Relaxed structures from a DFT study of interstitial Ar at the intrinsic stacking fault on (111) in Ge (Fd-3m)

They can include metastable forms, forms that only their symmetry keeps from distorting, and reference structures, such as a clean host or a free molecule. Many lattices were held, and may come from another functional. Learned potentials proposed many of the starting structures, and made any amorphous part.

A periodic cell with the fault and a point defect at one site (1 Ar and 192 Ge atoms), relaxed in r2SCAN:
193
Lattice="12.0491 -6.9566 0 0 13.9131 0 0 0 26.2725" pbc="T T T"
Ar 4.015 2.319 0.799
Ge 10.024 -3.471 2.437
Ge 0.008 0.005 2.433
Ge 8.022 0.005 2.434
Ge 12.033 0.008 2.437
Ge 10.056 3.486 2.437
Ge 4.015 6.945 2.434
Ge 8.047 6.965 2.437
Ge 2.007 10.417 2.436
Ge 6.024 10.417 2.437
Ge 4.016 -0.072 2.487
Ge 1.944 3.514 2.488
Ge 6.087 3.514 2.489
Ge 8.032 -4.638 3.258
Ge 12.016 -4.635 3.278
Ge 6.037 -1.189 3.278
Ge 10.029 -1.154 3.256
Ge 8.065 2.322 3.279
Ge 1.988 5.823 3.278
Ge 6.043 5.824 3.279
Ge 10.052 5.803 3.256
Ge 0 9.275 3.257
Ge 4.016 9.262 3.256
Ge 1.995 12.724 3.278
Ge 4.016 2.319 3.459
Ge 8.032 -4.639 5.721
Ge 12.038 -4.642 5.735
Ge 6.033 -1.168 5.735
Ge 10.041 -1.161 5.718
Ge 8.044 2.314 5.736
Ge 2.006 5.807 5.735
Ge 6.027 5.807 5.736
Ge 10.041 5.796 5.718
Ge 0 9.274 5.72
Ge 4.016 9.274 5.718
Ge 2 12.745 5.734
Ge 4.016 2.318 5.873
Ge 8.04 -2.323 6.548
Ge 12.048 -2.319 6.541
Ge 10.048 1.154 6.549
Ge 8.035 4.638 6.542
Ge 12.042 4.633 6.548
Ge 2.009 8.123 6.548
Ge 6.024 8.123 6.548
Ge 10.034 8.111 6.548
Ge 4.017 11.591 6.541
Ge 1.984 1.144 6.575
Ge 6.049 1.145 6.576
Ge 4.017 4.665 6.576
Ge 8.037 -2.323 9.002
Ge 12.047 -2.32 8.997
Ge 1.994 1.149 9.021
Ge 6.038 1.149 9.022
Ge 10.045 1.155 9.003
Ge 8.034 4.636 8.997
Ge 12.044 4.633 9.002
Ge 4.016 4.652 9.022
Ge 2.008 8.12 9.002
Ge 6.024 8.12 9.003
Ge 10.036 8.111 9.002
Ge 4.016 11.591 8.997
Ge 6.026 -3.476 9.821
Ge 10.044 -3.483 9.821
Ge 4.016 -0.004 9.82
Ge 8.045 -0.008 9.832
Ge 2.006 3.478 9.819
Ge 6.027 3.478 9.82
Ge 10.039 3.474 9.821
Ge 12.038 6.948 9.832
Ge 0.004 6.954 9.821
Ge 4.017 6.968 9.832
Ge 8.03 6.955 9.821
Ge 2.007 10.437 9.821
Ge 6.026 -3.477 12.293
Ge 10.044 -3.479 12.293
Ge 4.018 -0.002 12.292
Ge 8.038 -0.003 12.301
Ge 2.008 3.479 12.292
Ge 6.028 3.479 12.292
Ge 10.041 3.477 12.294
Ge 0.002 6.956 12.294
Ge 4.018 6.961 12.3
Ge 8.033 6.955 12.294
Ge 12.047 6.954 12.301
Ge 2.01 10.436 12.293
Ge 4.017 -2.32 13.118
Ge 8.034 -2.322 13.117
Ge 2.009 1.159 13.113
Ge 6.025 1.159 13.113
Ge 10.043 1.159 13.118
Ge 0 4.637 13.118
Ge 4.017 4.637 13.113
Ge 8.033 4.637 13.119
Ge 2.007 8.117 13.117
Ge 6.027 8.117 13.117
Ge 10.039 8.116 13.117
Ge 0 11.591 13.117
Ge 10.042 -5.795 15.588
Ge 4.017 -2.318 15.591
Ge 8.032 -2.319 15.588
Ge 2.012 1.161 15.585
Ge 6.023 1.161 15.585
Ge 10.041 1.162 15.588
Ge 0.001 4.638 15.59
Ge 4.017 4.636 15.585
Ge 8.034 4.638 15.591
Ge 2.008 8.115 15.588
Ge 6.027 8.115 15.588
Ge 0.002 11.594 15.588
Ge 6.026 -3.48 16.406
Ge 10.041 -3.476 16.406
Ge 0.005 0.003 16.401
Ge 4.018 0.002 16.409
Ge 8.031 0.003 16.402
Ge 2.011 3.479 16.409
Ge 6.025 3.479 16.409
Ge 10.045 3.481 16.406
Ge -0.001 6.959 16.406
Ge 4.018 6.954 16.401
Ge 8.037 6.959 16.406
Ge 2.01 10.433 16.406
Ge 10.036 -3.474 18.858
Ge 0.007 0.005 18.853
Ge 4.016 0.002 18.863
Ge 8.025 0.005 18.853
Ge 12.043 0.003 18.857
Ge 2.009 3.478 18.863
Ge 6.023 3.479 18.863
Ge 10.045 3.482 18.858
Ge 4.016 6.949 18.853
Ge 8.038 6.96 18.858
Ge 2.008 10.43 18.857
Ge 6.024 10.429 18.857
Ge 8.033 -4.637 19.679
Ge 12.044 -4.632 19.669
Ge 6.023 -1.165 19.669
Ge 10.03 -1.152 19.664
Ge 4.016 2.32 19.69
Ge 8.038 2.325 19.67
Ge 2.001 5.8 19.669
Ge 6.031 5.8 19.67
Ge 10.052 5.805 19.664
Ge 0 9.276 19.678
Ge 4.016 9.264 19.664
Ge 2.01 12.748 19.669
Ge 8.032 -4.637 22.137
Ge 12.039 -4.631 22.124
Ge 6.023 -1.17 22.124
Ge 10.02 -1.148 22.117
Ge 4.016 2.32 22.149
Ge 8.041 2.325 22.124
Ge 1.997 5.803 22.123
Ge 6.033 5.803 22.124
Ge 10.059 5.809 22.117
Ge -0.001 9.276 22.137
Ge 4.015 9.253 22.117
Ge 2.007 12.743 22.123
Ge 12.023 -2.304 22.921
Ge 6.042 1.15 22.929
Ge 1.99 1.15 22.929
Ge 4.016 4.659 22.929
Ge 8.057 4.653 22.922
Ge 4.015 11.566 22.921
Ge 10.04 -5.793 22.957
Ge 8.028 -2.32 22.957
Ge 10.04 1.164 22.957
Ge 2.004 8.115 22.956
Ge 6.028 8.115 22.957
Ge 0.003 11.593 22.956
Ge 10.041 -5.78 25.418
Ge 8.015 -2.326 25.418
Ge 11.926 -2.249 25.368
Ge 1.947 1.125 25.371
Ge 6.082 1.125 25.372
Ge 10.037 1.177 25.418
Ge 4.015 4.706 25.372
Ge 8.152 4.708 25.369
Ge 1.992 8.105 25.418
Ge 6.037 8.105 25.419
Ge 4.015 11.454 25.368
Ge 0.014 11.587 25.418
Ge 10.006 -3.475 26.246
Ge 4.015 -0.187 26.177
Ge 8.057 -0.015 26.238
Ge 12.028 0.027 26.246
Ge 10.073 3.482 26.247
Ge 1.845 3.572 26.177
Ge 6.185 3.572 26.178
Ge 12.022 6.942 26.238
Ge 4.015 6.986 26.238
Ge 8.051 6.984 26.247
Ge 1.993 10.404 26.246
Ge 6.037 10.405 26.246
